Relaxed point defects in Sc2ZnGeS6 (P21/c)

Each is one defect in a periodic cell, named by the atoms that it adds and removes. Nearby atoms may have rearranged, and its site needn't be the most stable one. Unless it was free, the lattice is the bulk crystal's, which may come from another functional.

Sc in place of one S atom (Ge8S47Sc17Zn8, charge -2, atomic moments summing to 0.7 μB), loosely relaxed in r2SCAN:
80
Lattice="-7.4158 0 -10.0119 7.4873 0 -10.0127 7.4516 -12.3297 -0.0004" pbc="T T T"
S 1.1 -1.257 -19.284
S 4.732 -8.253 -19.089
Zn 6.67 -8.68 -17.757
S 6.647 -10.973 -17.386
Zn 0.924 -2.573 -17.417
Sc 2.79 -4.64 -16.09
S -0.934 -2.299 -15.989
S 2.909 -7.372 -15.948
S 6.535 -7.413 -15.858
S 2.469 -2.241 -15.68
S 8.522 -10.158 -14.178
S 0.993 -5.054 -14.239
S 4.673 -10.201 -14.112
Sc 0.935 -7.603 -14.076
Sc 8.372 -7.522 -14.111
S 4.643 -4.958 -14.139
Sc 4.786 -7.55 -14.027
Ge 10.33 -9.804 -12.929
S 4.814 -1.501 -12.877
S 1.129 -1.319 -12.926
Ge 2.887 -9.916 -12.805
Zn 6.616 -9.767 -12.818
S -2.669 -1.969 -12.774
Zn 0.861 -3.531 -12.633
S -0.893 -7.545 -12.418
S 6.621 -7.505 -12.364
S 2.849 -7.74 -12.322
Ge -2.667 -4.269 -12.074
Ge 4.413 -3.699 -12.109
Sc -0.744 -1.288 -11.28
Sc 2.914 -1.152 -11.227
Sc 6.588 -1.413 -11.088
S 2.92 -11.202 -10.972
S 6.659 -11.027 -10.952
S 10.371 -10.967 -10.998
S 6.439 -3.965 -11.008
Sc -4.406 -1.656 -11.001
S -0.412 -3.83 -10.776
S -2.477 -1.229 -9.37
S 1.134 -1.137 -9.374
S 4.687 -1.125 -9.369
Sc 4.864 -11.002 -9.152
S 1.07 -8.396 -9.156
Sc 0.947 -11.046 -9.096
Sc 8.419 -10.941 -9.097
Sc 12.301 -10.902 -9.106
S 4.672 -8.35 -9.148
S 8.563 -8.31 -9.124
Sc -0.362 -2.962 -8.425
S 4.712 -4.734 -7.961
Ge 2.866 -8.728 -7.892
Zn 6.616 -8.723 -7.831
Ge 10.343 -8.617 -7.809
S 8.439 -4.852 -7.793
S 0.717 -5.071 -7.746
S -2.696 -4.076 -7.578
S 6.634 -11.001 -7.408
S 2.917 -10.905 -7.414
S 10.352 -10.804 -7.378
Ge 4.795 -2.537 -7.415
Ge -3.016 -1.754 -6.741
S 2.733 -2.291 -6.494
Sc 2.759 -4.832 -6.302
Sc 6.559 -4.899 -6.138
S 2.815 -7.483 -6.04
S 6.619 -7.51 -5.929
S -0.612 -2.245 -5.918
Sc -0.904 -4.773 -5.839
Zn 1.324 -2.077 -4.76
S 4.555 -5.079 -4.525
S 4.636 -10.229 -4.157
Sc 4.778 -7.554 -4.196
S 1.08 -4.929 -4.215
S 8.509 -10.24 -4.088
Zn 6.543 -9.824 -2.781
S 1.11 -1.419 -2.681
S 2.855 -7.644 -2.432
Zn 0.946 -3.82 -2.167
S 6.594 -11.103 -0.91
S 2.726 -4.095 -0.743

Sc in place of one Zn atom (Ge8S48Sc17Zn7, charge +1), loosely relaxed in r2SCAN:
80
Lattice="-7.4158 0 -10.0119 7.4873 0 -10.0127 7.4516 -12.3297 -0.0004" pbc="T T T"
S 1.038 -1.229 -19.272
S 4.667 -8.298 -18.997
Zn 6.607 -8.692 -17.659
Zn 0.959 -2.578 -17.452
S 6.598 -10.978 -17.258
Sc 2.739 -4.783 -16.117
S -0.89 -2.19 -16.052
S 2.828 -2.164 -16.066
S 2.871 -7.413 -15.855
S 6.553 -7.378 -15.799
S 1.004 -4.961 -14.258
S 4.659 -4.97 -14.165
S 4.634 -10.224 -14.009
S 8.499 -10.18 -14.031
Sc 0.905 -7.554 -13.966
Sc 8.355 -7.554 -13.963
Sc 4.785 -7.625 -13.936
Ge 10.297 -9.851 -12.753
S -2.755 -1.512 -12.803
S 4.728 -1.518 -12.814
S 0.965 -1.353 -12.842
Ge 2.84 -9.87 -12.723
Zn 6.578 -9.825 -12.681
Zn 0.967 -3.638 -12.412
S 10.296 -7.679 -12.252
S 6.573 -7.543 -12.254
Ge -2.742 -3.689 -12.302
Ge 4.713 -3.695 -12.305
S 2.844 -7.691 -12.243
S -0.87 -7.532 -12.245
Sc 2.78 -1.406 -11.187
S 2.894 -4.008 -11.052
Sc -4.694 -1.429 -11.098
Sc -0.817 -1.352 -11.133
Sc 6.647 -1.37 -11.065
S -0.936 -3.983 -11.033
S 6.494 -4.015 -11.01
S 10.33 -11.103 -10.886
S 2.856 -11.121 -10.848
S 6.5 -11.107 -10.81
S 1.028 -1.166 -9.339
S -2.763 -1.242 -9.167
S 4.663 -1.231 -9.186
Sc 8.348 -10.884 -9.06
Sc 0.89 -10.961 -8.967
S 1.036 -8.315 -9.001
S 4.641 -8.318 -8.976
S 8.481 -8.292 -9.008
Sc 4.769 -10.921 -8.932
Sc 12.235 -10.904 -8.94
S 8.387 -4.866 -7.809
S -2.768 -4.68 -7.768
S 4.657 -4.679 -7.776
Ge 2.826 -8.653 -7.72
Ge 10.275 -8.646 -7.725
S 0.921 -4.487 -7.675
Zn 6.579 -8.713 -7.636
S 6.613 -11.021 -7.283
S 10.258 -10.836 -7.281
Ge -2.868 -2.506 -7.31
Ge 4.758 -2.5 -7.333
S 2.829 -10.83 -7.235
Sc 0.91 -2.127 -7.138
Sc 6.628 -4.838 -6.072
Sc -0.898 -4.82 -5.958
Sc 2.774 -4.754 -6.007
S 2.821 -7.371 -5.858
S -1.196 -2.158 -5.855
S 3.058 -2.108 -5.911
S 6.509 -7.419 -5.775
S 0.976 -4.96 -4.206
S 4.666 -4.948 -4.164
S 4.619 -10.203 -3.998
S 8.463 -10.19 -3.996
Sc 4.76 -7.605 -3.92
S 0.936 -1.385 -2.784
Zn 6.553 -9.818 -2.637
Zn 0.933 -3.667 -2.337
S 2.881 -4.042 -1.011
S 6.499 -11.118 -0.775

Sc in place of one Ge atom (Ge7S48Sc17Zn8, charge -1), loosely relaxed in r2SCAN:
80
Lattice="-7.4158 0 -10.0119 7.4873 0 -10.0127 7.4516 -12.3297 -0.0004" pbc="T T T"
S 0.991 -1.246 -19.253
S 4.661 -8.273 -19.018
Zn 6.586 -8.708 -17.669
Zn 0.989 -2.549 -17.363
S 6.561 -11.004 -17.299
Sc 2.769 -4.758 -16.115
S 2.939 -2.153 -16.058
S 2.876 -7.41 -15.865
S 6.534 -7.412 -15.8
S -0.693 -2.243 -15.813
S 1.055 -4.982 -14.225
S 4.691 -4.966 -14.192
S 4.645 -10.221 -13.987
S 8.484 -10.165 -14.04
Sc 0.909 -7.534 -13.982
Sc 8.345 -7.524 -13.988
Sc 4.786 -7.604 -13.942
S 4.695 -1.51 -12.88
Ge 10.273 -9.826 -12.757
S -2.765 -1.513 -12.765
S 0.938 -1.334 -12.786
Ge 2.837 -9.874 -12.721
Zn 6.589 -9.821 -12.653
Zn 0.961 -3.621 -12.409
S 10.282 -7.656 -12.264
S -0.867 -7.506 -12.257
S 6.57 -7.537 -12.253
Ge -2.759 -3.692 -12.294
Ge 4.698 -3.675 -12.342
S 2.845 -7.7 -12.241
S 2.903 -4.001 -11.06
Sc -4.727 -1.439 -11.081
Sc -0.81 -1.377 -11.051
Sc 2.771 -1.388 -11.145
Sc 6.594 -1.322 -11.1
S -0.95 -4.005 -11.026
S 6.477 -3.971 -11.039
S 10.273 -11.069 -10.899
S 2.862 -11.123 -10.845
S 6.52 -11.11 -10.78
S 4.643 -1.108 -9.366
S 1.012 -1.237 -9.254
S -2.792 -1.237 -9.176
Sc 0.893 -10.991 -8.964
Sc 8.337 -10.986 -8.974
Sc 12.226 -10.903 -9.044
S 1.034 -8.35 -8.987
S 4.626 -8.324 -8.972
S 8.476 -8.342 -8.997
Sc 4.772 -10.926 -8.92
S 0.933 -4.824 -7.784
S 8.415 -4.84 -7.784
S -2.767 -4.684 -7.796
Ge 2.824 -8.657 -7.694
Ge 10.284 -8.656 -7.732
Zn 6.565 -8.701 -7.628
S 4.692 -4.613 -7.646
Zn 0.934 -2.532 -7.361
S 10.3 -10.839 -7.285
Ge -2.762 -2.506 -7.313
S 6.57 -10.996 -7.242
S 2.82 -10.843 -7.228
Sc 4.715 -2.219 -7.166
Sc -0.826 -4.808 -6.069
Sc 2.736 -4.695 -6.076
Sc 6.627 -4.767 -6.036
S -0.989 -2.177 -6.028
S 2.666 -2.183 -5.858
S 2.828 -7.393 -5.837
S 6.518 -7.409 -5.766
S 0.948 -4.965 -4.22
S 4.647 -4.953 -4.137
S 4.603 -10.185 -3.993
S 8.473 -10.181 -4.015
Sc 4.758 -7.572 -3.938
S 0.928 -1.335 -2.771
Zn 6.56 -9.776 -2.677
Zn 0.907 -3.621 -2.39
S 2.84 -4.037 -1.022
S 6.553 -11.052 -0.813

Ge in place of one S atom (Ge9S47Sc16Zn8, charge -2), relaxed in r2SCAN:
80
Lattice="-7.4158 0 -10.0119 7.4873 0 -10.0127 7.4516 -12.3297 -0.0004" pbc="T T T"
S 1.024 -1.225 -19.236
S 4.626 -8.313 -18.97
Zn 6.717 -8.673 -17.8
Zn 0.974 -2.536 -17.388
S 6.572 -10.981 -17.223
Sc 2.773 -4.773 -16.095
S -0.934 -2.19 -16.019
S 2.921 -2.163 -16.044
S 2.875 -7.403 -15.852
S 6.573 -7.425 -15.819
S 4.691 -4.96 -14.182
S 1.021 -4.941 -14.24
S 4.678 -10.213 -13.971
S 8.523 -10.19 -13.989
Sc 4.852 -7.616 -13.967
Sc 0.915 -7.549 -13.972
Sc 8.424 -7.532 -14.042
S -2.746 -1.498 -12.761
S 4.697 -1.515 -12.772
S 0.962 -1.368 -12.758
Ge 10.301 -9.865 -12.69
Ge 2.869 -9.849 -12.704
Zn 6.625 -9.797 -12.616
Zn 0.958 -3.653 -12.366
S 2.878 -7.661 -12.277
S -0.865 -7.501 -12.264
S 6.627 -7.511 -12.278
Ge -2.743 -3.671 -12.289
Ge 4.707 -3.693 -12.313
S 10.297 -7.69 -12.209
Sc 2.754 -1.424 -11.068
S -0.952 -4.004 -11.002
S 2.904 -4.043 -11.037
S 6.489 -4.01 -11.018
Sc -4.713 -1.386 -11.045
Sc -0.82 -1.355 -11.028
Sc 6.642 -1.352 -11.017
S 2.862 -11.123 -10.847
S 6.522 -11.124 -10.768
S 10.293 -11.123 -10.819
Ge 0.854 -7.999 -9.517
S -2.778 -1.222 -9.154
S 0.997 -1.247 -9.215
S 4.66 -1.239 -9.146
Sc 0.893 -10.861 -8.95
S 4.714 -8.309 -9.027
S 8.429 -8.346 -8.979
Sc 8.303 -10.972 -8.932
Sc 12.232 -10.903 -8.868
Sc 4.721 -10.826 -8.89
Ge 2.625 -8.532 -8.017
S 0.966 -4.845 -7.756
S 8.394 -4.829 -7.764
S -2.773 -4.685 -7.785
S 4.683 -4.69 -7.76
Ge 10.242 -8.662 -7.722
Zn 6.524 -8.71 -7.626
Zn 0.968 -2.567 -7.355
S 2.817 -10.744 -7.279
Ge -2.765 -2.503 -7.311
Ge 4.679 -2.513 -7.286
S 6.547 -11 -7.209
S 10.241 -10.84 -7.212
Sc -0.823 -4.853 -6.06
Sc 2.739 -4.84 -6.029
Sc 6.617 -4.826 -6.037
S -0.972 -2.203 -6.021
S 2.89 -2.165 -6.008
S 2.886 -7.378 -5.788
S 6.517 -7.399 -5.763
S 0.955 -4.918 -4.212
S 4.679 -4.934 -4.133
S 8.471 -10.171 -3.963
S 4.622 -10.212 -3.939
Sc 4.711 -7.598 -3.946
S 0.92 -1.336 -2.745
Zn 6.564 -9.792 -2.584
Zn 0.919 -3.616 -2.352
S 2.862 -4.025 -1.024
S 6.445 -11.135 -0.761

Ge in place of one S atom (Ge9S47Sc16Zn8, charge -1, atomic moments summing to 0.5 μB), relaxed in r2SCAN:
80
Lattice="-7.4158 0 -10.0119 7.4873 0 -10.0127 7.4516 -12.3297 -0.0004" pbc="T T T"
S 1.022 -1.199 -19.232
S 4.628 -8.321 -18.971
Zn 6.693 -8.702 -17.767
Zn 0.973 -2.523 -17.388
S 6.562 -10.998 -17.219
Sc 2.771 -4.761 -16.1
S 2.927 -2.153 -16.052
S -0.946 -2.182 -16.024
S 2.875 -7.4 -15.851
S 6.566 -7.435 -15.81
S 4.691 -4.963 -14.183
S 1.02 -4.942 -14.243
S 4.663 -10.221 -13.968
S 8.518 -10.189 -13.991
Sc 4.834 -7.619 -13.964
Sc 0.92 -7.543 -13.975
Sc 8.394 -7.542 -14.014
S -2.757 -1.498 -12.769
S 4.704 -1.516 -12.782
S 0.96 -1.364 -12.77
Ge 2.856 -9.852 -12.709
Ge 10.298 -9.862 -12.694
Zn 6.615 -9.812 -12.621
Zn 0.959 -3.649 -12.375
S 2.874 -7.666 -12.274
S -0.855 -7.523 -12.251
S 6.611 -7.524 -12.27
Ge -2.752 -3.674 -12.294
Ge 4.711 -3.695 -12.316
S 10.297 -7.683 -12.222
Sc -4.706 -1.4 -11.057
Sc 2.753 -1.429 -11.085
S -0.957 -4.002 -11.014
S 2.905 -4.044 -11.044
S 6.495 -4.008 -11.02
Sc -0.819 -1.357 -11.041
Sc 6.638 -1.354 -11.029
S 2.84 -11.086 -10.828
S 6.519 -11.118 -10.763
S 10.296 -11.123 -10.826
Ge 0.878 -7.883 -9.413
S 0.996 -1.25 -9.233
S -2.781 -1.214 -9.159
S 4.661 -1.24 -9.16
S 4.726 -8.292 -8.989
S 8.446 -8.347 -8.982
Sc 8.315 -10.977 -8.934
Sc 0.862 -10.884 -8.922
Sc 12.215 -10.907 -8.883
Sc 4.744 -10.832 -8.885
Ge 2.716 -8.497 -7.884
S 0.958 -4.89 -7.767
S 8.393 -4.815 -7.771
S -2.774 -4.687 -7.788
S 4.687 -4.691 -7.768
Ge 10.247 -8.662 -7.714
Zn 6.559 -8.712 -7.615
Zn 0.951 -2.591 -7.397
S 2.808 -10.729 -7.28
Ge -2.761 -2.504 -7.318
Ge 4.678 -2.513 -7.3
S 6.555 -11.001 -7.207
S 10.248 -10.84 -7.211
Sc -0.836 -4.858 -6.052
Sc 2.743 -4.814 -6.049
Sc 6.621 -4.817 -6.042
S -0.961 -2.215 -6.035
S 2.869 -2.177 -6.04
S 2.894 -7.39 -5.8
S 6.521 -7.399 -5.757
S 0.962 -4.934 -4.224
S 4.665 -4.943 -4.14
S 4.614 -10.208 -3.953
S 8.473 -10.175 -3.979
Sc 4.741 -7.602 -3.924
S 0.926 -1.342 -2.745
Zn 6.557 -9.815 -2.615
Zn 0.919 -3.629 -2.365
S 2.855 -4.021 -1.018
S 6.467 -11.114 -0.756

Ge in place of one Zn atom (Ge9S48Sc16Zn7, charge +2), loosely relaxed in r2SCAN:
80
Lattice="-7.4158 0 -10.0119 7.4873 0 -10.0127 7.4516 -12.3297 -0.0004" pbc="T T T"
S 1.033 -1.213 -19.258
S 4.665 -8.269 -19
Zn 6.604 -8.685 -17.675
Zn 0.968 -2.505 -17.396
S 6.6 -10.962 -17.263
Sc 2.764 -4.746 -16.097
S 2.974 -2.118 -16.066
S -0.999 -2.15 -16.041
S 2.882 -7.372 -15.846
S 6.563 -7.398 -15.79
S 1.016 -4.929 -14.256
S 4.691 -4.947 -14.172
S 4.65 -10.216 -13.984
S 8.497 -10.192 -14.005
Sc 0.905 -7.54 -13.962
Sc 4.784 -7.63 -13.915
Sc 8.359 -7.578 -13.93
S -2.774 -1.525 -12.823
S 4.721 -1.527 -12.818
S 0.963 -1.353 -12.772
Ge 2.836 -9.857 -12.724
Ge 10.289 -9.878 -12.715
Zn 6.589 -9.83 -12.637
Zn 0.96 -3.648 -12.387
Ge -2.773 -3.696 -12.29
Ge 4.728 -3.7 -12.29
S 2.844 -7.675 -12.239
S 10.294 -7.698 -12.228
S -0.871 -7.524 -12.24
S 6.576 -7.538 -12.234
Sc 2.8 -1.438 -11.156
Sc -4.719 -1.41 -11.108
Sc -0.869 -1.379 -11.126
Sc 6.65 -1.356 -11.066
S -0.962 -4.002 -11.028
S 2.904 -4.033 -11.043
S 6.504 -4.012 -10.998
S 2.861 -11.108 -10.852
S 6.557 -11.138 -10.771
S 10.293 -11.134 -10.833
S -2.764 -1.213 -9.204
S 0.984 -1.24 -9.2
S 4.643 -1.214 -9.195
Sc 0.884 -10.946 -8.978
S 1.03 -8.29 -9.01
S 4.63 -8.276 -8.994
S 8.479 -8.271 -8.988
Sc 4.778 -10.874 -8.939
Sc 12.224 -10.868 -8.93
Sc 8.344 -10.844 -8.949
S 8.396 -4.785 -7.772
S -2.724 -4.673 -7.772
S 0.944 -4.689 -7.812
S 4.641 -4.682 -7.776
Ge 2.823 -8.649 -7.741
Ge 10.283 -8.611 -7.709
Zn 6.554 -8.665 -7.63
Ge -2.781 -2.495 -7.385
Ge 0.948 -2.525 -7.409
Ge 4.7 -2.504 -7.382
S 2.827 -10.817 -7.251
S 6.569 -10.958 -7.246
S 10.273 -10.795 -7.237
S -0.87 -2.115 -6.093
S 2.778 -2.106 -6.102
Sc -0.888 -4.894 -5.951
Sc 2.791 -4.847 -5.989
Sc 6.627 -4.809 -6.046
S 2.817 -7.403 -5.845
S 6.5 -7.378 -5.766
S 0.978 -4.95 -4.225
S 4.652 -4.945 -4.16
S 4.607 -10.219 -3.971
S 8.461 -10.17 -3.999
Sc 4.76 -7.626 -3.902
S 0.921 -1.372 -2.788
Zn 6.554 -9.816 -2.634
Zn 0.921 -3.653 -2.343
S 2.853 -4.036 -1.005
S 6.483 -11.112 -0.77

Ge in place of one Zn atom (Ge9S48Sc16Zn7, charge +1, atomic moments summing to 0.7 μB), loosely relaxed in r2SCAN:
80
Lattice="-7.4158 0 -10.0119 7.4873 0 -10.0127 7.4516 -12.3297 -0.0004" pbc="T T T"
S 1.036 -1.218 -19.254
S 4.666 -8.285 -18.999
Zn 6.6 -8.689 -17.661
Zn 0.971 -2.526 -17.403
S 6.595 -10.972 -17.26
Sc 2.754 -4.759 -16.101
S 2.913 -2.138 -16.051
S -0.95 -2.166 -16.043
S 2.876 -7.39 -15.852
S 6.558 -7.4 -15.785
S 1.012 -4.952 -14.252
S 4.668 -4.964 -14.162
S 4.64 -10.215 -14.001
S 8.505 -10.176 -14.017
Sc 0.908 -7.55 -13.967
Sc 4.786 -7.62 -13.927
Sc 8.359 -7.558 -13.948
S -2.774 -1.514 -12.814
S 4.734 -1.521 -12.819
S 0.964 -1.36 -12.845
Ge 2.838 -9.866 -12.724
Ge 10.302 -9.853 -12.736
Zn 6.584 -9.821 -12.669
Zn 0.962 -3.641 -12.402
Ge -2.751 -3.685 -12.294
Ge 4.713 -3.691 -12.295
S 2.844 -7.688 -12.241
S 10.302 -7.677 -12.243
S -0.863 -7.532 -12.243
S 6.575 -7.538 -12.244
Sc 2.771 -1.409 -11.18
Sc -4.703 -1.421 -11.093
Sc 6.647 -1.365 -11.058
Sc -0.822 -1.346 -11.138
S -0.942 -3.98 -11.027
S 2.892 -4.011 -11.044
S 6.495 -4.012 -11.003
S 10.313 -11.105 -10.867
S 2.853 -11.114 -10.848
S 6.513 -11.103 -10.799
S 1.009 -1.171 -9.331
S -2.752 -1.23 -9.179
S 4.647 -1.226 -9.186
Sc 0.883 -10.954 -8.972
Sc 8.339 -10.885 -9.012
S 1.028 -8.305 -8.998
S 4.623 -8.291 -8.985
S 8.48 -8.279 -9.003
Sc 4.772 -10.896 -8.933
Sc 12.223 -10.891 -8.933
S 8.39 -4.809 -7.783
S -2.755 -4.682 -7.77
S 4.663 -4.689 -7.777
Ge 2.82 -8.651 -7.721
Ge 10.275 -8.627 -7.72
S 0.936 -4.631 -7.745
Zn 6.562 -8.676 -7.644
Ge 4.716 -2.51 -7.35
S 6.584 -10.969 -7.268
S 10.26 -10.81 -7.262
Ge -2.81 -2.505 -7.335
Ge 0.932 -2.399 -7.326
S 2.822 -10.826 -7.244
Sc 6.627 -4.818 -6.051
Sc -0.893 -4.849 -5.957
Sc 2.785 -4.794 -6
S 2.919 -2.151 -5.988
S -1.037 -2.181 -5.944
S 2.827 -7.396 -5.841
S 6.51 -7.394 -5.772
S 0.976 -4.954 -4.212
S 4.667 -4.954 -4.151
S 4.618 -10.206 -3.989
S 8.464 -10.184 -4
Sc 4.766 -7.61 -3.914
S 0.929 -1.377 -2.772
Zn 6.556 -9.82 -2.637
Zn 0.927 -3.659 -2.339
S 2.871 -4.037 -1.007
S 6.488 -11.114 -0.771

Ge in place of one Sc atom (Ge9S48Sc15Zn8, charge +1), relaxed in r2SCAN:
80
Lattice="-7.4158 0 -10.0119 7.4873 0 -10.0127 7.4516 -12.3297 -0.0004" pbc="T T T"
S 1.031 -1.237 -19.271
S 4.663 -8.317 -18.984
Zn 6.604 -8.69 -17.64
Zn 0.966 -2.51 -17.389
S 6.633 -10.983 -17.251
Sc 2.774 -4.71 -16.112
S -0.947 -2.158 -16.031
S 2.902 -2.095 -16.038
S 2.868 -7.371 -15.859
S 6.542 -7.376 -15.793
S 1.021 -4.936 -14.254
S 4.686 -4.935 -14.195
S 4.642 -10.192 -13.985
S 8.468 -10.183 -13.962
Sc 0.909 -7.524 -13.96
Sc 8.34 -7.531 -13.972
Sc 4.784 -7.576 -13.941
S -2.748 -1.521 -12.798
S 4.693 -1.503 -12.789
S 0.947 -1.347 -12.768
Ge 2.85 -9.846 -12.704
Ge 10.281 -9.84 -12.708
Zn 6.542 -9.785 -12.614
Zn 0.959 -3.648 -12.386
S 10.286 -7.661 -12.25
Ge -2.754 -3.699 -12.324
Ge 4.701 -3.684 -12.322
S 2.846 -7.667 -12.233
S -0.875 -7.514 -12.245
S 6.571 -7.503 -12.245
Sc -4.702 -1.44 -11.113
Sc -0.824 -1.414 -11.066
Sc 2.752 -1.438 -11.091
Sc 6.63 -1.385 -11.067
S -0.963 -4.013 -11.024
S 2.898 -4.036 -11.046
S 6.495 -4.009 -11.038
S 2.913 -11.106 -10.812
S 10.295 -11.107 -10.835
S 6.418 -11.102 -10.723
S 0.986 -1.215 -9.246
S 4.666 -1.227 -9.175
S -2.783 -1.109 -9.166
S 4.671 -8.488 -9.056
Sc 0.865 -10.998 -9.003
Sc 8.371 -10.972 -8.984
S 1.045 -8.355 -9
S 8.489 -8.334 -9.015
Ge 4.817 -10.909 -8.944
Sc 12.221 -10.922 -8.904
S 0.934 -4.799 -7.785
S 8.397 -4.797 -7.777
S 4.686 -4.671 -7.783
S -2.769 -4.577 -7.803
Ge 2.837 -8.672 -7.739
Ge 10.27 -8.635 -7.704
Zn 6.616 -8.657 -7.631
S 2.976 -10.901 -7.387
Zn 0.936 -2.514 -7.378
S 6.435 -10.98 -7.329
Ge 4.681 -2.489 -7.308
Ge -2.766 -2.411 -7.277
S 10.233 -10.823 -7.22
Sc -0.838 -4.775 -6.062
Sc 6.624 -4.788 -6.052
Sc 2.728 -4.743 -6.105
S -0.962 -2.127 -6.003
S 2.878 -2.142 -6.037
S 2.849 -7.429 -5.879
S 6.514 -7.39 -5.773
S 4.646 -4.957 -4.18
S 0.98 -4.948 -4.25
S 4.594 -10.204 -3.962
S 8.46 -10.174 -3.963
Sc 4.756 -7.595 -3.919
S 0.926 -1.352 -2.773
Zn 6.54 -9.798 -2.622
Zn 0.925 -3.649 -2.384
S 2.863 -4.032 -1.028
S 6.472 -11.112 -0.765

Ge in place of one Sc atom (Ge9S48Sc15Zn8, charge -1), loosely relaxed in r2SCAN:
80
Lattice="-7.4158 0 -10.0119 7.4873 0 -10.0127 7.4516 -12.3297 -0.0004" pbc="T T T"
S 1.011 -1.315 -19.307
S 4.657 -8.283 -18.987
Zn 6.605 -8.678 -17.646
Zn 0.968 -2.554 -17.424
S 6.568 -10.953 -17.221
Sc 2.766 -4.751 -16.1
S 2.901 -2.144 -16.066
S -0.933 -2.178 -16.043
S 2.874 -7.392 -15.856
S 6.548 -7.365 -15.781
S 1.015 -4.951 -14.244
S 4.679 -4.947 -14.186
S 4.68 -10.19 -14.042
S 8.512 -10.163 -14.016
Sc 0.922 -7.555 -13.96
Sc 8.371 -7.527 -13.981
Sc 4.803 -7.594 -13.938
S -2.743 -1.512 -12.798
S 4.68 -1.517 -12.797
S 0.958 -1.362 -12.781
Ge 2.879 -9.888 -12.739
Ge 10.297 -9.855 -12.716
Zn 6.595 -9.82 -12.662
Zn 0.957 -3.648 -12.382
S 2.866 -7.702 -12.25
S 6.595 -7.529 -12.254
Ge -2.746 -3.683 -12.311
Ge 4.69 -3.689 -12.315
S 10.299 -7.674 -12.238
S -0.851 -7.529 -12.239
Sc -4.719 -1.402 -11.107
Sc -0.825 -1.354 -11.059
Sc 2.75 -1.421 -11.094
Sc 6.636 -1.362 -11.064
S -0.954 -4.003 -11.021
S 2.888 -4.038 -11.038
S 6.483 -4.015 -11.042
S 2.917 -11.129 -10.899
S 10.287 -11.109 -10.851
S 6.528 -11.1 -10.786
S -2.794 -1.213 -9.178
S 0.99 -1.223 -9.245
S 4.663 -1.226 -9.171
Sc 8.324 -10.956 -8.972
S 4.616 -8.27 -8.967
S 8.472 -8.317 -8.999
Ge 0.835 -10.991 -8.925
Sc 4.73 -10.877 -8.922
Sc 12.244 -10.902 -8.924
S 1.021 -8.24 -8.947
S 8.39 -4.853 -7.765
S 0.942 -4.798 -7.765
S -2.771 -4.66 -7.782
S 4.68 -4.669 -7.776
Ge 2.799 -8.647 -7.696
Ge 10.266 -8.648 -7.718
Zn 6.551 -8.682 -7.644
Zn 0.936 -2.512 -7.373
S 6.566 -10.969 -7.254
Ge -2.776 -2.476 -7.319
Ge 4.683 -2.488 -7.311
S 2.9 -10.782 -7.156
S 10.258 -10.824 -7.247
Sc 2.733 -4.744 -6.078
Sc -0.836 -4.79 -6.046
Sc 6.616 -4.815 -6.044
S -0.987 -2.152 -6.022
S 2.884 -2.131 -6.034
S 2.866 -7.366 -5.819
S 6.523 -7.403 -5.762
S 4.658 -4.952 -4.163
S 0.975 -4.933 -4.234
S 4.622 -10.202 -3.962
S 8.476 -10.177 -4
Sc 4.767 -7.602 -3.912
S 0.915 -1.353 -2.799
Zn 6.573 -9.824 -2.606
Zn 0.917 -3.626 -2.374
S 2.862 -4.031 -1.041
S 6.437 -11.147 -0.776
